Relaxed surfaces of Ru10Ir17 (F-43m)

Miller indices refer to the conventional cell with roughly a = 11.5 Å. A slab's termination, or an adsorbate's site, needn't be the most stable one. Unless it was free, the lattice is the bulk crystal's, which may come from another functional.

A (111) slab (34 Ir and 20 Ru atoms), relaxed in r2SCAN with the first 18 atoms held:
54
Lattice="8.1078 0 0 -4.0539 7.0215 0 0 0 25.4421" pbc="T T F"
Ru 1.318 0.761 11.596
Ir 4.054 0.787 11.599
Ru 6.79 0.761 11.596
Ir 0 3.089 11.612
Ir 2.709 3.117 11.599
Ir 5.399 3.117 11.599
Ir -1.379 5.477 11.612
Ir 1.379 5.477 11.612
Ru 4.054 5.5 11.596
Ru 0 0 13.831
Ir -1.336 2.324 13.841
Ir 1.336 2.324 13.841
Ir 4.054 2.341 13.83
Ir -2.709 4.703 13.841
Ir 2.709 4.703 13.841
Ir -1.373 7.016 13.841
Ir 1.373 7.016 13.841
Ir 0 4.681 13.864
Ir 0 0 7.274
Ir 2.703 0.014 7.277
Ir 5.405 0.014 7.277
Ir 1.363 2.334 7.277
Ru 4.054 2.341 7.313
Ir 6.744 2.334 7.277
Ir 0 4.681 7.276
Ir 2.715 4.674 7.277
Ir 5.393 4.674 7.277
Ru 0 1.515 9.445
Ru 2.707 1.563 9.398
Ru 5.401 1.563 9.398
Ir -1.371 3.89 9.427
Ir 1.371 3.89 9.427
Ru 4.054 3.896 9.398
Ru -2.742 6.264 9.445
Ir 0 6.264 9.427
Ru 2.742 6.264 9.445
Ir 2.677 1.546 16.028
Ir 5.431 1.546 16.028
Ru 0 1.553 16.037
Ir 4.054 3.93 16.028
Ru -2.709 6.245 16.037
Ru 2.709 6.245 16.037
Ru -1.311 3.924 16.08
Ru 1.311 3.924 16.08
Ru 0 6.195 16.08
Ru 0 3.148 18.147
Ru -1.327 5.447 18.147
Ru 1.327 5.447 18.147
Ir 1.348 0.778 18.178
Ir 4.054 0.762 18.173
Ir 6.76 0.778 18.178
Ir 2.687 3.13 18.173
Ir 5.421 3.13 18.173
Ir 4.054 5.465 18.178

A (100) slab (34 Ir and 20 Ru atoms), relaxed in r2SCAN:
54
Lattice="8.1078 0 0 0 8.1078 0 0 0 23.9972" pbc="T T F"
Ru 0 0 7.327
Ru 2.687 0 7.319
Ru 5.421 0 7.319
Ir 0 2.69 7.313
Ir 2.692 2.684 7.308
Ir 5.416 2.684 7.308
Ir 0 5.418 7.313
Ir 2.692 5.424 7.308
Ir 5.416 5.424 7.308
Ru 1.319 1.311 9.081
Ir 4.054 1.336 9.091
Ru 6.789 1.311 9.081
Ir 1.34 4.054 9.139
Ir 4.054 4.054 9.126
Ir 6.768 4.054 9.139
Ru 1.319 6.797 9.081
Ir 4.054 6.771 9.091
Ru 6.789 6.797 9.081
Ru 0 0 11.015
Ir 2.681 0 11.028
Ir 5.427 0 11.028
Ru 0 2.718 11.072
Ir 2.685 2.709 11.065
Ir 5.423 2.709 11.065
Ru 0 5.39 11.072
Ir 2.685 5.399 11.065
Ir 5.423 5.399 11.065
Ir 1.345 1.369 12.932
Ir 6.763 1.369 12.932
Ru 1.336 4.054 12.925
Ru 6.772 4.054 12.925
Ir 1.345 6.739 12.932
Ir 6.763 6.739 12.932
Ir 4.054 1.373 12.969
Ru 4.054 4.054 12.982
Ir 4.054 6.734 12.969
Ir 0 0 14.871
Ir 2.717 0 14.906
Ir 5.39 0 14.906
Ir 0 2.714 14.858
Ru 2.743 2.735 14.917
Ru 5.364 2.735 14.917
Ir 0 5.394 14.858
Ru 2.743 5.373 14.917
Ru 5.364 5.373 14.917
Ir 1.37 1.362 16.689
Ru 4.054 1.367 16.678
Ir 6.738 1.362 16.689
Ir 1.364 4.054 16.684
Ru 4.054 4.054 16.67
Ir 6.744 4.054 16.684
Ir 1.37 6.746 16.689
Ru 4.054 6.74 16.678
Ir 6.738 6.746 16.689

A (331) slab (68 Ir and 40 Ru atoms), relaxed in r2SCAN with the first 54 atoms held:
108
Lattice="8.1078 0 0 4.0539 17.6705 0 0 0 27.5316" pbc="T T F"
Ru 1.318 0.302 11.543
Ru 6.79 0.302 11.543
Ir 4.054 0.326 11.556
Ru 2.736 6.208 11.608
Ru 5.371 6.208 11.608
Ir 8.108 6.223 11.586
Ir 4.054 12.09 11.576
Ir 6.772 12.071 11.58
Ir 9.443 12.071 11.58
Ir 2.709 2.486 12.429
Ir 5.399 2.486 12.429
Ir 8.108 2.455 12.43
Ru 4.054 8.324 12.463
Ru 6.758 8.371 12.452
Ru 9.458 8.371 12.452
Ir 8.108 14.248 12.484
Ir 5.399 14.276 12.471
Ir 10.816 14.276 12.471
Ir 1.379 4.669 13.325
Ru 4.054 4.697 13.318
Ir 6.729 4.669 13.325
Ir 2.681 10.528 13.326
Ir 5.427 10.528 13.326
Ru 8.108 10.539 13.328
Ru 4.054 16.43 13.331
Ir 6.735 16.421 13.338
Ir 9.481 16.421 13.338
Ir 1.336 0.911 14.211
Ir 4.054 0.93 14.206
Ir 6.772 0.911 14.211
Ru 2.736 6.812 14.173
Ru 5.371 6.812 14.173
Ir 8.108 6.836 14.186
Ir 4.054 12.733 14.217
Ru 6.79 12.718 14.239
Ru 9.425 12.718 14.239
Ir 2.709 3.116 15.102
Ir 5.399 3.116 15.102
Ir 8.108 3.087 15.114
Ir 4.054 8.965 15.061
Ir 6.763 8.996 15.059
Ir 9.453 8.996 15.059
Ru 8.108 14.834 15.094
Ru 5.404 14.881 15.083
Ru 10.812 14.881 15.083
Ru 8.108 11.207 15.949
Ir 1.373 5.261 15.968
Ru 4.054 5.27 15.961
Ir 6.735 5.261 15.968
Ir 2.675 11.179 15.955
Ir 5.433 11.179 15.955
Ru 4.054 17.049 15.959
Ir 6.735 17.038 15.956
Ir 9.481 17.038 15.956
Ir 2.704 1.296 7.366
Ir 5.403 1.295 7.366
Ir 8.107 1.321 7.366
Ir 1.371 3.428 8.148
Ir 6.736 3.428 8.148
Ru 4.054 3.415 8.191
Ir 2.714 5.564 9.015
Ir 5.394 5.565 9.015
Ir 8.108 5.571 9.012
Ru 5.371 17.436 9.039
Ir 8.107 17.405 8.997
Ru 10.843 17.436 9.04
Ru 2.704 1.891 9.822
Ru 5.403 1.891 9.822
Ru 8.108 1.813 9.851
Ir 4.054 7.751 9.898
Ir 6.752 7.758 9.902
Ir 9.464 7.758 9.902
Ir 1.371 4.028 10.734
Ir 6.736 4.029 10.734
Ru 4.054 4.054 10.696
Ru 4.054 15.918 10.735
Ir 6.743 15.887 10.721
Ir 9.473 15.887 10.721
Ir 2.689 9.898 10.77
Ir 5.418 9.898 10.77
Ru 8.107 9.887 10.811
Ru 6.78 13.349 16.726
Ru 9.436 13.349 16.727
Ir 4.054 1.576 16.808
Ir 2.715 7.369 16.806
Ir 5.393 7.369 16.806
Ir 8.108 7.377 16.811
Ir 4.054 13.35 16.768
Ru 1.31 1.534 16.866
Ru 6.798 1.533 16.866
Ir 5.397 15.503 17.64
Ir 8.108 15.494 17.635
Ir 10.819 15.503 17.639
Ru 8.108 3.64 17.718
Ru 2.706 3.717 17.708
Ru 5.402 3.717 17.709
Ir 2.688 0.022 18.525
Ir 5.419 0.022 18.525
Ru 8.108 0.047 18.503
Ir 1.374 5.847 18.539
Ru 4.055 5.814 18.495
Ir 6.735 5.847 18.539
Ru 1.322 2.166 19.349
Ru 6.786 2.166 19.349
Ir 4.054 2.15 19.389
Ir 2.704 4.273 20.173
Ir 5.404 4.273 20.173
Ir 8.108 4.296 20.166

A (110) slab (51 Ir and 30 Ru atoms), relaxed in r2SCAN:
81
Lattice="8.1078 0 0 0 11.4661 0 0 0 27.8894" pbc="T T F"
Ir 0 1.923 7.373
Ir 2.704 1.904 7.371
Ir 5.404 1.904 7.371
Ir 4.054 0.024 8.612
Ir 1.37 3.795 8.613
Ir 6.737 3.795 8.613
Ru 1.321 0.044 8.653
Ru 6.786 0.044 8.653
Ru 4.054 3.772 8.658
Ru 0 1.841 9.913
Ru 2.705 1.923 9.904
Ru 5.403 1.923 9.904
Ir 0 5.681 9.934
Ir 2.711 5.674 9.935
Ir 5.397 5.674 9.935
Ru 0 9.641 9.945
Ir 2.693 9.621 9.933
Ir 5.415 9.621 9.933
Ru 4.054 3.857 11.243
Ir 4.054 7.635 11.213
Ir 1.349 7.652 11.203
Ir 6.759 7.652 11.203
Ru 1.307 11.432 11.218
Ru 6.801 11.432 11.218
Ir 4.054 0.025 11.264
Ir 1.372 3.817 11.274
Ir 6.736 3.817 11.274
Ir 0 1.893 12.565
Ir 2.711 1.924 12.577
Ir 5.397 1.924 12.577
Ru 2.737 5.746 12.635
Ru 5.37 5.746 12.635
Ir 0 5.768 12.616
Ru 0 9.537 12.605
Ir 2.681 9.528 12.611
Ir 5.427 9.528 12.611
Ir 1.381 3.85 13.945
Ru 4.054 3.87 13.945
Ir 6.727 3.85 13.945
Ru 1.347 7.645 13.945
Ru 4.054 7.597 13.945
Ru 6.761 7.645 13.945
Ir 1.336 11.444 13.945
Ir 6.772 11.444 13.945
Ir 4.054 11.46 13.945
Ir 0 1.893 15.325
Ir 2.711 1.924 15.313
Ir 5.397 1.924 15.313
Ru 2.737 5.746 15.254
Ru 5.37 5.746 15.254
Ir 0 5.768 15.273
Ru 0 9.537 15.284
Ir 2.681 9.528 15.278
Ir 5.427 9.528 15.278
Ir 4.054 0.025 16.626
Ir 1.372 3.817 16.616
Ir 6.736 3.817 16.616
Ru 4.054 3.857 16.646
Ir 4.054 7.635 16.677
Ir 1.349 7.652 16.686
Ir 6.759 7.652 16.686
Ru 1.307 11.432 16.672
Ru 6.801 11.432 16.672
Ru 0 9.641 17.944
Ru 0 1.841 17.977
Ru 2.705 1.923 17.985
Ru 5.403 1.923 17.985
Ir 0 5.681 17.955
Ir 2.711 5.674 17.954
Ir 5.397 5.674 17.954
Ir 2.693 9.621 17.956
Ir 5.415 9.621 17.956
Ru 1.321 0.044 19.236
Ru 6.786 0.044 19.236
Ru 4.054 3.772 19.232
Ir 4.054 0.024 19.277
Ir 1.37 3.795 19.276
Ir 6.737 3.795 19.276
Ir 0 1.923 20.517
Ir 2.704 1.904 20.518
Ir 5.404 1.904 20.518

A (211) slab (85 Ir and 50 Ru atoms), relaxed in r2SCAN with the first 63 atoms held:
135
Lattice="8.1078 0 0 0 19.8599 0 0 0 28.4437" pbc="T T F"
Ru 0 18.784 11.849
Ir 0 5.528 11.919
Ir 2.709 5.541 11.891
Ir 5.399 5.541 11.891
Ir 0 12.161 11.88
Ru 2.736 12.164 11.907
Ru 5.371 12.164 11.907
Ir 2.675 18.768 11.872
Ir 5.433 18.768 11.872
Ir 1.345 16.539 12.646
Ir 6.763 16.539 12.646
Ir 1.336 3.299 12.684
Ir 4.054 3.31 12.668
Ir 6.772 3.299 12.684
Ir 1.373 9.919 12.673
Ru 4.054 9.928 12.668
Ir 6.735 9.919 12.673
Ir 4.054 16.516 12.668
Ru 0 1.104 13.449
Ru 2.704 7.724 13.447
Ru 5.404 7.724 13.447
Ir 0 14.342 13.423
Ru 2.736 14.316 13.428
Ru 5.371 14.316 13.428
Ir 2.681 1.102 13.46
Ir 5.427 1.102 13.46
Ru 0 7.696 13.487
Ru 1.318 5.544 14.247
Ir 4.054 5.541 14.221
Ru 6.79 5.544 14.247
Ir 1.379 12.148 14.212
Ir 6.729 12.148 14.212
Ru 4.054 12.164 14.189
Ir 1.345 18.781 14.232
Ir 6.763 18.781 14.232
Ir 4.054 18.768 14.26
Ru 0 3.309 15.008
Ir 2.681 3.299 15.014
Ir 5.427 3.299 15.014
Ir 0 9.896 15.008
Ir 2.709 9.919 14.987
Ir 5.399 9.919 14.987
Ir 0 16.55 15.008
Ir 2.718 16.539 15.024
Ir 5.39 16.539 15.024
Ru 1.35 1.104 15.788
Ru 4.054 1.076 15.827
Ru 6.758 1.104 15.788
Ru 1.318 7.696 15.769
Ir 4.054 7.722 15.763
Ru 6.79 7.696 15.769
Ir 1.373 14.342 15.801
Ru 4.054 14.344 15.79
Ir 6.735 14.342 15.801
Ru 0 5.544 16.53
Ir 2.675 5.528 16.553
Ir 5.433 5.528 16.553
Ir 0 12.148 16.6
Ir 2.709 12.161 16.572
Ir 5.399 12.161 16.572
Ir 0 18.781 16.561
Ru 2.736 18.784 16.588
Ru 5.371 18.784 16.588
Ir 0 18.664 7.353
Ir 2.698 18.676 7.36
Ir 5.409 18.676 7.36
Ir 1.341 16.531 8.072
Ir 4.054 16.529 8.077
Ir 6.767 16.531 8.072
Ir 2.691 14.344 8.839
Ir 5.417 14.344 8.839
Ru 0 1.037 8.868
Ru 2.68 1.049 8.865
Ru 5.427 1.049 8.865
Ru 0 14.354 8.873
Ir 4.054 12.142 9.615
Ir 1.351 12.152 9.612
Ir 6.757 12.152 9.612
Ru 1.312 18.813 9.568
Ir 4.054 18.803 9.562
Ru 6.796 18.813 9.568
Ru 0 16.51 10.339
Ir 0 3.231 10.395
Ir 2.689 3.233 10.392
Ir 5.419 3.233 10.392
Ir 0 9.945 10.387
Ir 2.72 9.941 10.397
Ir 5.387 9.941 10.397
Ir 2.684 16.531 10.367
Ir 5.423 16.531 10.367
Ru 1.316 1.087 11.059
Ir 4.054 1.107 11.083
Ru 6.792 1.087 11.059
Ru 1.346 14.331 11.086
Ru 4.054 14.304 11.148
Ru 6.762 14.331 11.086
Ir 1.361 7.736 11.177
Ru 4.054 7.747 11.214
Ir 6.747 7.736 11.177
Ir 1.348 3.288 17.288
Ir 4.054 3.268 17.29
Ir 6.76 3.288 17.288
Ir 4.054 9.929 17.334
Ir 1.376 16.539 17.345
Ir 6.732 16.539 17.345
Ir 1.331 9.902 17.372
Ir 6.777 9.902 17.372
Ru 4.054 16.548 17.355
Ru 2.728 1.059 18.029
Ru 5.38 1.059 18.029
Ru 0 7.766 18.027
Ir 2.682 7.772 18.038
Ir 5.426 7.772 18.038
Ir 0 1.088 18.063
Ru 2.714 14.362 18.1
Ru 5.394 14.362 18.1
Ru 0 14.321 18.16
Ir 1.366 18.758 18.835
Ru 4.054 18.751 18.798
Ir 6.741 18.758 18.835
Ir 4.054 12.152 18.877
Ru 1.304 12.135 18.95
Ru 6.804 12.135 18.95
Ru 0 9.997 19.598
Ir 2.685 9.981 19.606
Ir 5.422 9.981 19.606
Ir 0 16.521 19.62
Ir 2.707 16.547 19.62
Ir 5.401 16.547 19.62
Ru 1.322 14.313 20.353
Ru 6.786 14.313 20.353
Ir 4.054 14.365 20.38
Ir 2.7 12.227 21.1
Ir 5.408 12.227 21.1
Ru 0 12.256 21.108

A (311) slab (51 Ir and 30 Ru atoms), relaxed in r2SCAN with the first 27 atoms held:
81
Lattice="8.1078 0 0 -4.0539 13.4452 0 0 0 25.927" pbc="T T F"
Ir 1.336 3.658 11.838
Ir 4.054 3.667 11.82
Ir 6.772 3.658 11.838
Ru 2.704 8.149 11.82
Ru 5.404 8.149 11.82
Ir -1.379 12.639 11.803
Ir 1.379 12.639 11.803
Ru 4.054 12.651 11.777
Ru 0 8.128 11.863
Ru 0 1.63 12.974
Ir 2.681 1.631 12.985
Ir 5.427 1.631 12.985
Ru -1.318 6.142 12.987
Ru 1.318 6.142 12.987
Ir 4.054 6.134 12.962
Ir -2.709 10.578 12.953
Ir 0 10.56 12.979
Ir 2.709 10.578 12.953
Ru 0 4.073 14.125
Ir 2.681 4.064 14.132
Ir 5.427 4.064 14.132
Ru -1.318 8.526 14.111
Ru 1.318 8.526 14.111
Ir 4.054 8.55 14.101
Ir -2.709 13.062 14.124
Ir 2.709 13.062 14.124
Ir 0 13.054 14.154
Ir -1.354 11.766 7.373
Ir 1.354 11.766 7.373
Ir 4.054 11.756 7.367
Ir 0 9.784 8.449
Ru 0 0.77 8.474
Ru 2.682 0.782 8.468
Ru 5.426 0.782 8.468
Ir -2.717 9.783 8.45
Ir 2.717 9.783 8.45
Ru -2.742 12.283 9.525
Ir 0 12.273 9.515
Ru 2.742 12.283 9.525
Ir 0 3.196 9.594
Ir 2.69 3.197 9.592
Ir 5.418 3.197 9.592
Ir -1.364 7.762 9.586
Ir 1.364 7.762 9.586
Ru 4.054 7.77 9.622
Ru 1.316 1.2 10.618
Ir 4.054 1.221 10.642
Ru 6.792 1.2 10.618
Ir 0 5.718 10.668
Ir 2.704 5.716 10.655
Ir 5.404 5.716 10.655
Ru 4.054 10.142 10.683
Ir -1.369 10.171 10.711
Ir 1.369 10.171 10.711
Ru 1.339 2.058 15.245
Ru 6.769 2.058 15.245
Ru 0 6.509 15.214
Ru 4.054 2.028 15.311
Ir 2.673 6.529 15.288
Ir 5.435 6.529 15.288
Ir -1.331 10.973 15.303
Ir 1.331 10.973 15.303
Ir 4.054 10.999 15.261
Ir -2.683 8.997 16.336
Ru 0 8.988 16.323
Ir 2.683 8.997 16.336
Ir 0 0.008 16.399
Ir 4.054 4.444 16.374
Ir 1.349 4.459 16.372
Ir 6.759 4.459 16.372
Ru 2.748 0.009 16.472
Ru 5.36 0.009 16.472
Ir 0 2.442 17.497
Ru 2.732 2.387 17.474
Ru 5.376 2.387 17.474
Ir -2.686 11.44 17.489
Ir 2.686 11.44 17.489
Ru 0 11.461 17.477
Ir 1.354 0.465 18.575
Ru 4.054 0.493 18.579
Ir 6.754 0.465 18.575
